Relaxed crystal structures

Fe4Ga13 (C2/m), relaxed in r2SCAN:
{"group": "C2/m", "cell": {"a": 15.403, "b": 8.131, "c": 12.632, "beta": 108.03}, "sites": [["Fe", "4i", 0.1003, 0, 0.5108], ["Fe", "4i", 0.0997, 0, 0.8806], ["Fe", "4i", 0.4113, 0, 0.5055], ["Fe", "4i", 0.4114, 0, 0.1161], ["Fe", "8j", 0.1756, 0.2906, 0.2229], ["Ga", "2a", 0, 0, 0], ["Ga", "4h", 0, 0.2434, 0.5], ["Ga", "4i", 0.0241, 0, 0.6721], ["Ga", "4i", 0.174, 0, 0.2168], ["Ga", "4i", 0.1994, 0, 0.7303], ["Ga", "4i", 0.257, 0, 0.5136], ["Ga", "4i", 0.2558, 0, 0.9942], ["Ga", "4i", 0.4135, 0, 0.706], ["Ga", "4i", 0.4269, 0, 0.9182], ["Ga", "4i", 0.4293, 0, 0.32], ["Ga", "8j", 0.0077, 0.2267, 0.1719], ["Ga", "8j", 0.1295, 0.2075, 0.3851], ["Ga", "8j", 0.1358, 0.226, 0.0239], ["Ga", "8j", 0.1806, 0.2776, 0.832], ["Ga", "8j", 0.1847, 0.2774, 0.6136]]}
